Relaxed surfaces of Pd8Bi2Sb (C2/m)

Miller indices refer to the conventional cell with roughly a = 15.1 Å, b = 4.3 Å, c = 6.2 Å, beta = 105.4°. A slab's termination, or an adsorbate's site, needn't be the most stable one. Unless it was free, the lattice is the bulk crystal's, which may come from another functional.

A (100) slab (4 Bi, 16 Pd and 2 Sb atoms), relaxed in r2SCAN:
22
Lattice="4.2706 0 0 0 6.2309 0 0 0 27.4692" pbc="T T F"
Bi 0 1.041 7.207
Pd 2.135 5.464 7.829
Pd 0 3.658 8.158
Pd 2.135 1.798 8.896
Pd 0 6 9.657
Sb 2.135 4.145 10.103
Pd 0 2.428 10.638
Pd 2.135 0.319 11.307
Pd 0 4.766 12.268
Pd 2.135 2.928 12.567
Bi 0 1.186 13.051
Bi 2.135 4.986 14.418
Pd 0 3.245 14.902
Pd 2.135 1.407 15.201
Pd 0 5.853 16.162
Pd 2.135 3.744 16.831
Sb 0 2.028 17.366
Pd 2.135 0.172 17.812
Pd 0 4.374 18.573
Pd 2.135 2.515 19.312
Pd 0 0.709 19.64
Bi 2.135 5.131 20.262

A (100) slab with H added as an adsorbate (8 Bi, 1 H, 32 Pd and 4 Sb atoms), relaxed in r2SCAN with the first 30 atoms held:
45
Lattice="4.2706 6.2309 0 -4.2706 6.2309 0 0 0 27.4692" pbc="T T F"
Bi 0 1.041 5.957
Bi 0 7.272 5.957
Pd -2.135 5.464 6.579
Pd 2.135 5.464 6.579
Pd 0 3.658 6.908
Pd 0 9.888 6.908
Pd -2.135 8.029 7.646
Pd 2.135 8.029 7.646
Pd 0 6 8.407
Pd 0 12.231 8.407
Sb -2.135 4.145 8.853
Sb 2.135 4.145 8.853
Pd 0 2.428 9.388
Pd 0 8.659 9.388
Pd -2.135 6.55 10.057
Pd 2.135 6.55 10.057
Pd 0 4.766 11.018
Pd 0 10.997 11.018
Pd -2.135 9.159 11.317
Pd 2.135 9.159 11.317
Bi 0 1.186 11.801
Bi 0 7.417 11.801
Bi -2.135 4.986 13.168
Bi 2.135 4.986 13.168
Pd 0 3.245 13.652
Pd 0 9.475 13.652
Pd -2.135 7.637 13.951
Pd 2.135 7.637 13.951
Pd 0 5.853 14.912
Pd 0 12.084 14.912
Pd -2.138 3.698 15.601
Pd 2.119 3.791 15.592
Sb 0.022 2.03 16.117
Sb -0.045 8.26 16.093
Pd -2.125 6.366 16.58
Pd 2.128 6.464 16.583
Pd -0.027 4.379 17.35
Pd -0.002 10.61 17.321
Pd -2.146 8.738 18.045
Pd 2.13 8.806 18.181
Pd -0.008 0.716 18.413
Pd 0.01 6.976 18.443
Bi 2.137 5.119 19.006
Bi -2.139 5.196 19.058
H 1.102 8.019 19.3

A (100) slab with H added as an adsorbate (8 Bi, 1 H, 32 Pd and 4 Sb atoms), relaxed in r2SCAN with the first 30 atoms held:
45
Lattice="4.2706 6.2309 0 -4.2706 6.2309 0 0 0 27.4692" pbc="T T F"
Bi 0 1.041 5.957
Bi 0 7.272 5.957
Pd -2.135 5.464 6.579
Pd 2.135 5.464 6.579
Pd 0 3.658 6.908
Pd 0 9.888 6.908
Pd -2.135 8.029 7.646
Pd 2.135 8.029 7.646
Pd 0 6 8.407
Pd 0 12.231 8.407
Sb -2.135 4.145 8.853
Sb 2.135 4.145 8.853
Pd 0 2.428 9.388
Pd 0 8.659 9.388
Pd -2.135 6.55 10.057
Pd 2.135 6.55 10.057
Pd 0 4.766 11.018
Pd 0 10.997 11.018
Pd -2.135 9.159 11.317
Pd 2.135 9.159 11.317
Bi 0 1.186 11.801
Bi 0 7.417 11.801
Bi -2.135 4.986 13.168
Bi 2.135 4.986 13.168
Pd 0 3.245 13.652
Pd 0 9.475 13.652
Pd -2.135 7.637 13.951
Pd 2.135 7.637 13.951
Pd 0 5.853 14.912
Pd 0 12.084 14.912
Pd -2.112 3.714 15.634
Pd 2.107 3.85 15.638
Sb 0.094 2.008 15.95
Sb -0.022 8.317 16.159
Pd -2.141 6.418 16.572
Pd 2.156 6.584 16.572
Pd -0.005 10.789 17.332
Pd -0.029 4.088 17.58
Pd -1.927 8.789 18.099
Pd 1.899 8.89 18.255
Pd -0.004 1.043 18.377
Pd -0.002 6.791 18.374
H -0.679 2.673 18.766
Bi 2.177 5.216 18.997
Bi -2.234 5.32 19.09

A (100) slab with H added as an adsorbate (8 Bi, 1 H, 32 Pd and 4 Sb atoms), relaxed in r2SCAN with the first 30 atoms held:
45
Lattice="4.2706 6.2309 0 -4.2706 6.2309 0 0 0 27.4692" pbc="T T F"
Bi 0 1.041 5.957
Bi 0 7.272 5.957
Pd -2.135 5.464 6.579
Pd 2.135 5.464 6.579
Pd 0 3.658 6.908
Pd 0 9.888 6.908
Pd -2.135 8.029 7.646
Pd 2.135 8.029 7.646
Pd 0 6 8.407
Pd 0 12.231 8.407
Sb -2.135 4.145 8.853
Sb 2.135 4.145 8.853
Pd 0 2.428 9.388
Pd 0 8.659 9.388
Pd -2.135 6.55 10.057
Pd 2.135 6.55 10.057
Pd 0 4.766 11.018
Pd 0 10.997 11.018
Pd -2.135 9.159 11.317
Pd 2.135 9.159 11.317
Bi 0 1.186 11.801
Bi 0 7.417 11.801
Bi -2.135 4.986 13.168
Bi 2.135 4.986 13.168
Pd 0 3.245 13.652
Pd 0 9.475 13.652
Pd -2.135 7.637 13.951
Pd 2.135 7.637 13.951
Pd 0 5.853 14.912
Pd 0 12.084 14.912
Pd 2.135 3.714 15.589
Pd -2.135 3.77 15.59
Sb -0.021 2.019 16.11
Sb 0.021 8.25 16.11
Pd -2.135 6.409 16.589
Pd 2.135 6.36 16.579
Pd 0.008 4.375 17.331
Pd -0.008 10.606 17.331
Pd 2.135 8.687 18.031
Pd -2.135 8.799 18.115
Pd 0.068 0.721 18.446
Pd -0.068 6.952 18.446
Bi -2.135 5.017 19.029
Bi 2.135 5.209 19.042
H -2.135 7.583 19.191

A (100) slab with S added as an adsorbate (8 Bi, 32 Pd, 1 S and 4 Sb atoms), relaxed in r2SCAN with the first 30 atoms held:
45
Lattice="4.2706 6.2309 0 -4.2706 6.2309 0 0 0 27.4692" pbc="T T F"
Bi 0 1.041 5.957
Bi 0 7.272 5.957
Pd -2.135 5.464 6.579
Pd 2.135 5.464 6.579
Pd 0 3.658 6.908
Pd 0 9.888 6.908
Pd -2.135 8.029 7.646
Pd 2.135 8.029 7.646
Pd 0 6 8.407
Pd 0 12.231 8.407
Sb -2.135 4.145 8.853
Sb 2.135 4.145 8.853
Pd 0 2.428 9.388
Pd 0 8.659 9.388
Pd -2.135 6.55 10.057
Pd 2.135 6.55 10.057
Pd 0 4.766 11.018
Pd 0 10.997 11.018
Pd -2.135 9.159 11.317
Pd 2.135 9.159 11.317
Bi 0 1.186 11.801
Bi 0 7.417 11.801
Bi -2.135 4.986 13.168
Bi 2.135 4.986 13.168
Pd 0 3.245 13.652
Pd 0 9.475 13.652
Pd -2.135 7.637 13.951
Pd 2.135 7.637 13.951
Pd 0 5.853 14.912
Pd 0 12.084 14.912
Pd -2.135 3.771 15.644
Pd 2.135 3.771 15.644
Sb 0 2.034 15.968
Sb 0 8.3 16.137
Pd -2.135 6.532 16.568
Pd 2.135 6.532 16.568
Pd 0 4.41 17.372
Pd 0 10.688 17.388
Pd -2.122 8.916 18.277
Pd 2.122 8.916 18.277
Pd 0 0.805 18.395
Pd 0 7.046 18.435
Bi -2.172 5.375 19.082
Bi 2.172 5.375 19.082
S 0 2.929 19.335

A (100) slab with S added as an adsorbate (8 Bi, 32 Pd, 1 S and 4 Sb atoms), relaxed in r2SCAN with the first 30 atoms held:
45
Lattice="4.2706 6.2309 0 -4.2706 6.2309 0 0 0 27.4692" pbc="T T F"
Bi 0 1.041 5.957
Bi 0 7.272 5.957
Pd -2.135 5.464 6.579
Pd 2.135 5.464 6.579
Pd 0 3.658 6.908
Pd 0 9.888 6.908
Pd -2.135 8.029 7.646
Pd 2.135 8.029 7.646
Pd 0 6 8.407
Pd 0 12.231 8.407
Sb -2.135 4.145 8.853
Sb 2.135 4.145 8.853
Pd 0 2.428 9.388
Pd 0 8.659 9.388
Pd -2.135 6.55 10.057
Pd 2.135 6.55 10.057
Pd 0 4.766 11.018
Pd 0 10.997 11.018
Pd -2.135 9.159 11.317
Pd 2.135 9.159 11.317
Bi 0 1.186 11.801
Bi 0 7.417 11.801
Bi -2.135 4.986 13.168
Bi 2.135 4.986 13.168
Pd 0 3.245 13.652
Pd 0 9.475 13.652
Pd -2.135 7.637 13.951
Pd 2.135 7.637 13.951
Pd 0 5.853 14.912
Pd 0 12.084 14.912
Pd 2.135 3.695 15.58
Pd -2.135 3.782 15.58
Sb -0.016 2.023 16.138
Sb 0.016 8.254 16.138
Pd 2.135 6.312 16.593
Pd -2.135 6.419 16.628
Pd -0.025 4.417 17.344
Pd 0.025 10.648 17.344
Pd 2.135 8.619 17.981
Pd -2.135 8.972 18.122
Pd 0.104 0.791 18.554
Pd -0.104 7.022 18.554
Bi -2.135 4.853 19.094
Bi 2.135 5.358 19.098
S -2.135 7.501 19.859

A (100) slab (8 Bi, 32 Pd and 4 Sb atoms), relaxed in HSE06+D4 with the first 30 atoms held:
44
Lattice="4.2706 6.2309 0 -4.2706 6.2309 0 0 0 27.4692" pbc="T T F"
Bi 0 1.041 5.957
Bi 0 7.272 5.957
Pd -2.135 5.464 6.579
Pd 2.135 5.464 6.579
Pd 0 3.658 6.908
Pd 0 9.888 6.908
Pd -2.135 8.029 7.646
Pd 2.135 8.029 7.646
Pd 0 6 8.407
Pd 0 12.231 8.407
Sb -2.135 4.145 8.853
Sb 2.135 4.145 8.853
Pd 0 2.428 9.388
Pd 0 8.659 9.388
Pd -2.135 6.55 10.057
Pd 2.135 6.55 10.057
Pd 0 4.766 11.018
Pd 0 10.997 11.018
Pd -2.135 9.159 11.317
Pd 2.135 9.159 11.317
Bi 0 1.186 11.801
Bi 0 7.417 11.801
Bi -2.135 4.986 13.168
Bi 2.135 4.986 13.168
Pd 0 3.245 13.652
Pd 0 9.475 13.652
Pd -2.135 7.637 13.951
Pd 2.135 7.637 13.951
Pd 0 5.853 14.912
Pd 0 12.084 14.912
Pd -2.135 3.729 15.534
Pd 2.135 3.729 15.534
Sb 0 2.011 16.057
Sb 0 8.242 16.057
Pd -2.135 6.416 16.477
Pd 2.135 6.416 16.477
Pd 0 4.309 17.245
Pd 0 10.54 17.245
Pd -2.135 8.713 17.985
Pd 2.135 8.713 17.985
Pd 0 0.652 18.289
Pd 0 6.883 18.289
Bi -2.135 5.09 18.835
Bi 2.135 5.09 18.835

A (100) slab with H added as an adsorbate (8 Bi, 1 H, 32 Pd and 4 Sb atoms), relaxed in HSE06+D4 with the first 30 atoms held:
45
Lattice="4.2706 6.2309 0 -4.2706 6.2309 0 0 0 27.4692" pbc="T T F"
Bi 0 1.041 5.957
Bi 0 7.272 5.957
Pd -2.135 5.464 6.579
Pd 2.135 5.464 6.579
Pd 0 3.658 6.908
Pd 0 9.888 6.908
Pd -2.135 8.029 7.646
Pd 2.135 8.029 7.646
Pd 0 6 8.407
Pd 0 12.231 8.407
Sb -2.135 4.145 8.853
Sb 2.135 4.145 8.853
Pd 0 2.428 9.388
Pd 0 8.659 9.388
Pd -2.135 6.55 10.057
Pd 2.135 6.55 10.057
Pd 0 4.766 11.018
Pd 0 10.997 11.018
Pd -2.135 9.159 11.317
Pd 2.135 9.159 11.317
Bi 0 1.186 11.801
Bi 0 7.417 11.801
Bi -2.135 4.986 13.168
Bi 2.135 4.986 13.168
Pd 0 3.245 13.652
Pd 0 9.475 13.652
Pd -2.135 7.637 13.951
Pd 2.135 7.637 13.951
Pd 0 5.853 14.912
Pd 0 12.084 14.912
Pd -2.131 3.688 15.544
Pd 2.124 3.774 15.543
Sb -0.046 8.243 16.032
Sb 0.037 2.003 16.058
Pd -2.129 6.359 16.492
Pd 2.132 6.444 16.505
Pd -0.03 4.295 17.274
Pd 0.004 10.53 17.255
Pd -2.143 8.685 17.962
Pd 2.127 8.736 18.067
Pd -0.011 0.645 18.323
Pd 0.01 6.896 18.319
Bi 2.135 5.056 18.846
Bi -2.14 5.123 18.875
H 1.145 7.891 19.125

A (100) slab with S added as an adsorbate (8 Bi, 32 Pd, 1 S and 4 Sb atoms), relaxed in HSE06+D4 with the first 30 atoms held:
45
Lattice="4.2706 6.2309 0 -4.2706 6.2309 0 0 0 27.4692" pbc="T T F"
Bi 0 1.041 5.957
Bi 0 7.272 5.957
Pd -2.135 5.464 6.579
Pd 2.135 5.464 6.579
Pd 0 3.658 6.908
Pd 0 9.888 6.908
Pd -2.135 8.029 7.646
Pd 2.135 8.029 7.646
Pd 0 6 8.407
Pd 0 12.231 8.407
Sb -2.135 4.145 8.853
Sb 2.135 4.145 8.853
Pd 0 2.428 9.388
Pd 0 8.659 9.388
Pd -2.135 6.55 10.057
Pd 2.135 6.55 10.057
Pd 0 4.766 11.018
Pd 0 10.997 11.018
Pd -2.135 9.159 11.317
Pd 2.135 9.159 11.317
Bi 0 1.186 11.801
Bi 0 7.417 11.801
Bi -2.135 4.986 13.168
Bi 2.135 4.986 13.168
Pd 0 3.245 13.652
Pd 0 9.475 13.652
Pd -2.135 7.637 13.951
Pd 2.135 7.637 13.951
Pd 0 5.853 14.912
Pd 0 12.084 14.912
Pd -2.131 3.747 15.592
Pd 2.131 3.747 15.592
Sb 0 2.016 15.913
Sb 0 8.283 16.089
Pd -2.141 6.545 16.494
Pd 2.141 6.545 16.494
Pd 0 4.332 17.285
Pd 0 10.623 17.32
Pd -2.122 8.862 18.204
Pd 2.122 8.862 18.204
Pd 0 0.742 18.292
Pd 0 6.962 18.338
Bi -2.161 5.303 18.916
Bi 2.161 5.303 18.916
S 0 2.866 19.182
